Relaxed surfaces of CuZnZrTe3 (C2/m)

Miller indices refer to the conventional cell with roughly a = 20.8 Å, b = 4.0 Å, c = 7.5 Å, beta = 99.0°. A slab's termination, or an adsorbate's site, needn't be the most stable one. Unless it was free, the lattice is the bulk crystal's, which may come from another functional.

A (20-1) slab (4 Cu, 12 Te, 4 Zn and 4 Zr atoms), relaxed in r2SCAN+rVV10:
24
Lattice="4.0232 0 0 2.0116 11.7973 0 0 0 26.1714" pbc="T T F"
Te 2.012 7.409 7.191
Te 2.012 11.399 7.475
Zr 4.023 9.418 7.97
Te 2.012 2.752 8.628
Zn 4.023 6.657 9.209
Cu 4.023 1.344 9.489
Zn 2.012 5.157 9.82
Cu 2.012 10.486 9.924
Te 4.023 8.997 10.678
Zr 2.012 2.421 11.409
Te 4.023 4.596 11.823
Te 4.023 0.414 11.918
Te 2.012 3.067 14.349
Te 2.012 7.249 14.253
Zr 4.023 5.243 14.762
Te 4.023 10.463 15.493
Cu 2.012 8.975 16.248
Zn 4.023 2.507 16.352
Cu 2.012 6.32 16.683
Zn 2.012 1.006 16.963
Te 4.023 4.911 17.543
Zr 4.023 10.042 18.202
Te 2.012 8.062 18.696
Te 4.023 0.254 18.98

A (001) slab (8 Cu, 24 Te, 8 Zn and 8 Zr atoms), relaxed in r2SCAN+rVV10 with the first 22 atoms held:
48
Lattice="8.0463 0 0 2.0116 10.2269 0 0 0 30.6242" pbc="T T F"
Te 4.023 3.165 12.154
Te 8.046 3.165 12.154
Te 2.012 6.757 12.239
Te 6.035 6.757 12.239
Te 2.012 0.048 13.441
Te 6.035 0.048 13.441
Zn 4.023 7.686 14.078
Zn 8.046 7.686 14.078
Zn 2.012 6.701 15.312
Zn 6.035 6.701 15.312
Te 2.012 4.113 15.949
Te 6.035 4.113 15.949
Te 4.023 0.996 17.237
Te 8.046 0.996 17.237
Te 4.023 7.631 17.151
Te 8.046 7.631 17.151
Cu 4.023 3.633 17.535
Cu 8.046 3.633 17.535
Zr 2.012 5.705 18.272
Zr 6.035 5.705 18.272
Zr 4.023 10.07 18.93
Zr 8.046 10.07 18.93
Zn 2.01 5.37 7.93
Te 2.01 2.757 8.183
Te 6.038 2.771 8.166
Te 4.082 6.265 9.195
Te 7.986 6.266 9.196
Te 2.011 9.818 9.421
Te 6.035 9.838 9.438
Cu 4.048 2.236 9.731
Cu 8.022 2.223 9.734
Zr 6.035 4.338 10.363
Zr 2.012 4.305 10.566
Zr 4.021 8.663 11.097
Zr 8.048 8.665 11.096
Cu 8.05 0.515 11.85
Cu 4.02 0.519 11.862
Cu 8.046 1.936 19.645
Cu 4.023 1.921 19.661
Te 4.024 4.555 19.959
Te 8.045 4.564 19.96
Te 6.034 8.17 19.999
Te 2.012 8.142 20.281
Te 1.999 1.408 21.22
Te 6.047 1.408 21.22
Zn 3.932 8.97 22.019
Zn 8.136 8.968 22.017
Zn 6.034 8.597 23.065

A (40-1) slab (6 Cu, 18 Te, 6 Zn and 6 Zr atoms), relaxed in r2SCAN+rVV10:
36
Lattice="4.0232 0 0 2.0116 17.3109 0 0 0 28.7116" pbc="T T F"
Te 2.012 9.261 7.608
Te 2.012 14.301 7.919
Cu 4.023 7.863 8.153
Zr 4.023 15.782 9.412
Zn 2.012 11.197 9.547
Zn 4.023 12.722 9.582
Te 4.023 0.514 9.723
Te 4.023 5.835 9.686
Zr 2.012 7.808 10.104
Te 4.023 9.638 11.346
Cu 2.012 16.054 11.64
Te 4.023 14.394 11.787
Te 2.012 2.972 11.916
Cu 4.023 1.362 12.237
Te 2.012 7.17 13.12
Zn 2.012 4.593 13.935
Te 2.012 16.926 14.148
Zr 4.023 9.217 14.277
Zr 2.012 1.64 14.435
Te 2.012 11.242 14.564
Zn 4.023 6.264 14.777
Te 4.023 3.687 15.592
Cu 2.012 9.495 16.475
Te 4.023 7.885 16.795
Te 4.023 13.774 16.925
Cu 2.012 12.114 17.072
Te 2.012 1.219 17.366
Zr 4.023 3.049 18.608
Te 2.012 5.022 19.025
Te 2.012 10.343 18.989
Zn 4.023 15.446 19.129
Zn 2.012 16.971 19.164
Zr 4.023 12.385 19.3
Cu 2.012 2.994 20.559
Te 2.012 13.867 20.792
Te 4.023 1.596 21.104

A (10-1) slab (6 Cu, 18 Te, 6 Zn and 6 Zr atoms), relaxed in r2SCAN+rVV10 with the first 15 atoms held:
36
Lattice="4.0232 0 0 0 20.6052 0 0 0 27.0238" pbc="T T F"
Te 2.012 6.657 11.387
Te 0 10.029 11.377
Zn 0 12.666 11.769
Zr 0 4.948 12.517
Cu 2.012 8.985 12.663
Te 2.012 2.741 12.824
Te 2.012 12.829 13.823
Cu 2.012 6.585 13.984
Zr 0 10.622 14.13
Zn 0 2.903 14.878
Te 0 5.54 15.27
Te 2.012 8.912 15.26
Te 0 16.121 15.264
Te 2.012 19.493 15.255
Zn 2.012 1.524 15.646
Te 0 17.738 7.432
Te 2.012 0.58 7.513
Te 0 13.88 8.524
Zr 2.012 16.064 8.563
Cu 0 20.053 8.712
Te 0 3.319 10.01
Cu 0 17.729 10.047
Zr 2.012 1.157 10.148
Zn 2.012 13.876 10.621
Te 2.012 16.571 11.256
Te 0 20.037 11.321
Zr 2.012 14.394 16.411
Cu 0 18.436 16.52
Te 0 12.18 16.806
Te 0 1.724 17.803
Cu 0 16.115 17.852
Zr 2.012 20.162 17.92
Zn 2.012 12.394 18.831
Te 2.012 15.085 19.132
Te 0 18.489 19.116
Zn 0 11.664 19.993

A (20-1) slab (4 Cu, 12 Te, 4 Zn and 4 Zr atoms), relaxed in RPBE:
24
Lattice="4.0887 0 0 2.0443 12.2753 0 0 0 27.2569" pbc="T T F"
Te 2.044 7.832 7.381
Te 2.044 11.847 7.698
Zr 4.089 9.826 8.203
Te 2.044 2.863 8.975
Zn 4.089 6.952 9.497
Cu 4.089 1.392 9.764
Zn 2.044 5.345 10.208
Cu 2.044 10.932 10.176
Te 4.089 9.419 10.929
Zr 2.044 2.474 11.778
Te 4.089 0.431 12.207
Te 4.089 4.603 12.367
Te 2.044 2.816 14.89
Te 2.044 6.988 15.05
Zr 4.089 4.945 15.479
Te 4.089 10.275 16.328
Zn 4.089 2.074 17.048
Cu 2.044 8.762 17.081
Cu 2.044 6.027 17.493
Zn 2.044 0.467 17.76
Te 4.089 4.556 18.282
Zr 4.089 9.868 19.054
Te 2.044 7.848 19.559
Te 2.044 11.863 19.875

A (20-1) slab with H added as an adsorbate (8 Cu, 1 H, 24 Te, 8 Zn and 8 Zr atoms), relaxed in RPBE with the first 24 atoms held:
49
Lattice="8.1773 0 0 2.0443 12.2753 0 0 0 27.2569" pbc="T T F"
Te 2.044 7.832 6.131
Te 6.133 7.832 6.131
Te 2.044 11.847 6.448
Te 6.133 11.847 6.448
Zr 4.089 9.826 6.953
Zr 8.177 9.826 6.953
Te 2.044 2.863 7.725
Te 6.133 2.863 7.725
Zn 4.089 6.952 8.247
Zn 8.177 6.952 8.247
Cu 4.089 1.392 8.514
Cu 8.177 1.392 8.514
Cu 2.044 10.932 8.926
Cu 6.133 10.932 8.926
Zn 2.044 5.345 8.958
Zn 6.133 5.345 8.958
Te 4.089 9.419 9.679
Te 8.177 9.419 9.679
Zr 2.044 2.474 10.528
Zr 6.133 2.474 10.528
Te 4.089 0.431 10.957
Te 8.177 0.431 10.957
Te 4.089 4.603 11.117
Te 8.177 4.603 11.117
Te 2.057 2.719 13.627
Te 6.12 2.718 13.635
Te 2.065 6.915 13.912
Te 6.122 6.934 13.923
Zr 8.177 4.89 14.208
Zr 4.097 4.821 14.265
Zn 8.177 2.032 15.415
Te 8.23 10.144 15.393
Te 4.094 10.156 15.399
Cu 2.069 8.564 16.033
Cu 6.177 8.612 16.053
Cu 2.092 5.844 16.319
Cu 6.111 5.846 16.316
Zn 1.264 0.221 16.712
Zn 6.722 0.399 16.764
H 2.743 1.06 16.942
Te 4.11 4.268 16.962
Te 8.19 4.349 16.982
Zn 4.339 0.672 17.434
Zr 4.111 9.605 18.121
Zr 8.196 9.625 18.106
Te 6.16 7.537 18.444
Te 2.058 7.574 18.478
Te 2.088 11.575 19.065
Te 6.14 11.2 19.54

A (20-1) slab with H added as an adsorbate (8 Cu, 1 H, 24 Te, 8 Zn and 8 Zr atoms), relaxed in RPBE with the first 24 atoms held:
49
Lattice="8.1773 0 0 2.0443 12.2753 0 0 0 27.2569" pbc="T T F"
Te 2.044 7.832 6.131
Te 6.133 7.832 6.131
Te 2.044 11.847 6.448
Te 6.133 11.847 6.448
Zr 4.089 9.826 6.953
Zr 8.177 9.826 6.953
Te 2.044 2.863 7.725
Te 6.133 2.863 7.725
Zn 4.089 6.952 8.247
Zn 8.177 6.952 8.247
Cu 4.089 1.392 8.514
Cu 8.177 1.392 8.514
Cu 2.044 10.932 8.926
Cu 6.133 10.932 8.926
Zn 2.044 5.345 8.958
Zn 6.133 5.345 8.958
Te 4.089 9.419 9.679
Te 8.177 9.419 9.679
Zr 2.044 2.474 10.528
Zr 6.133 2.474 10.528
Te 4.089 0.431 10.957
Te 8.177 0.431 10.957
Te 4.089 4.603 11.117
Te 8.177 4.603 11.117
Te 6.156 2.731 13.649
Te 2.024 2.719 13.656
Te 6.155 6.904 13.85
Te 2.025 6.93 13.878
Zr 4.076 4.882 14.2
Zr 8.191 4.826 14.255
Te 4.11 10.168 15.253
Te 8.162 10.171 15.253
Zn 4.096 2.089 15.506
Cu 6.137 8.601 15.903
Cu 2.047 8.673 15.953
Cu 2.039 5.896 16.289
Cu 6.138 5.851 16.252
Zn 2.502 0.409 16.59
Zn 5.679 0.407 16.593
Zn 8.179 1.473 16.638
Te 4.084 4.411 17.004
Te 8.182 4.363 17.017
Zr 4.143 9.703 17.963
Zr 8.135 9.704 17.962
Te 2.048 7.694 18.379
Te 6.14 7.66 18.36
Te 6.137 11.668 18.905
Te 2.05 11.429 19.436
H 2.052 10.412 20.79

A (20-1) slab with H added as an adsorbate (8 Cu, 1 H, 24 Te, 8 Zn and 8 Zr atoms), relaxed in RPBE with the first 24 atoms held:
49
Lattice="8.1773 0 0 2.0443 12.2753 0 0 0 27.2569" pbc="T T F"
Te 2.044 7.832 6.131
Te 6.133 7.832 6.131
Te 2.044 11.847 6.448
Te 6.133 11.847 6.448
Zr 4.089 9.826 6.953
Zr 8.177 9.826 6.953
Te 2.044 2.863 7.725
Te 6.133 2.863 7.725
Zn 4.089 6.952 8.247
Zn 8.177 6.952 8.247
Cu 4.089 1.392 8.514
Cu 8.177 1.392 8.514
Cu 2.044 10.932 8.926
Cu 6.133 10.932 8.926
Zn 2.044 5.345 8.958
Zn 6.133 5.345 8.958
Te 4.089 9.419 9.679
Te 8.177 9.419 9.679
Zr 2.044 2.474 10.528
Zr 6.133 2.474 10.528
Te 4.089 0.431 10.957
Te 8.177 0.431 10.957
Te 4.089 4.603 11.117
Te 8.177 4.603 11.117
Te 2.122 2.809 13.744
Te 2.039 7.068 13.665
Te 6.138 7.128 13.71
Te 6.104 2.81 13.758
Zr 8.17 5.08 14.147
Zr 4.105 5.09 14.182
Te 4.003 10.427 14.739
Te 8.143 10.564 14.857
Zn 8.176 2.414 15.54
Cu 1.933 8.997 15.584
Cu 6.021 8.996 15.646
Zn 1.926 0.64 15.747
Zn 4.242 2.351 15.774
Cu 2.022 6.19 16.132
Cu 6.143 6.229 16.171
Zn 7.563 0.152 16.292
Te 8.17 4.734 16.979
Te 4.093 4.803 17.012
Zr 8.113 10.105 17.578
Te 3.823 0.489 17.699
Zr 3.974 10.251 17.659
Te 1.969 8.108 18.049
Te 6.009 8.223 18.15
Te 9.875 11.909 18.884
H 4.671 10.881 19.282

A (20-1) slab (8 Cu, 24 Te, 8 Zn and 8 Zr atoms), relaxed in RPBE with the first 24 atoms held:
48
Lattice="8.1773 0 0 2.0443 12.2753 0 0 0 27.2569" pbc="T T F"
Te 2.044 7.832 6.131
Te 6.133 7.832 6.131
Te 2.044 11.847 6.448
Te 6.133 11.847 6.448
Zr 4.089 9.826 6.953
Zr 8.177 9.826 6.953
Te 2.044 2.863 7.725
Te 6.133 2.863 7.725
Zn 4.089 6.952 8.247
Zn 8.177 6.952 8.247
Cu 4.089 1.392 8.514
Cu 8.177 1.392 8.514
Cu 2.044 10.932 8.926
Cu 6.133 10.932 8.926
Zn 2.044 5.345 8.958
Zn 6.133 5.345 8.958
Te 4.089 9.419 9.679
Te 8.177 9.419 9.679
Zr 2.044 2.474 10.528
Zr 6.133 2.474 10.528
Te 4.089 0.431 10.957
Te 8.177 0.431 10.957
Te 4.089 4.603 11.117
Te 8.177 4.603 11.117
Te 2.032 7.111 13.642
Te 2.131 2.818 13.75
Te 6.144 7.147 13.664
Te 6.083 2.827 13.774
Zr 4.097 5.134 14.143
Zr 8.173 5.11 14.121
Te 4.012 10.439 14.584
Te 8.176 10.678 14.773
Cu 1.941 9.084 15.522
Cu 6.079 9.086 15.49
Zn 8.157 2.499 15.552
Zn 1.891 0.687 15.688
Zn 4.211 2.418 15.785
Cu 6.134 6.207 16.107
Cu 2.015 6.263 16.118
Zn 7.561 0.26 16.325
Te 8.175 4.807 16.977
Te 4.074 4.851 16.999
Zr 3.951 10.352 17.394
Zr 8.042 10.262 17.504
Te 3.863 0.405 17.696
Te 1.955 8.242 17.981
Te 5.959 8.349 18.011
Te 9.966 11.912 18.882
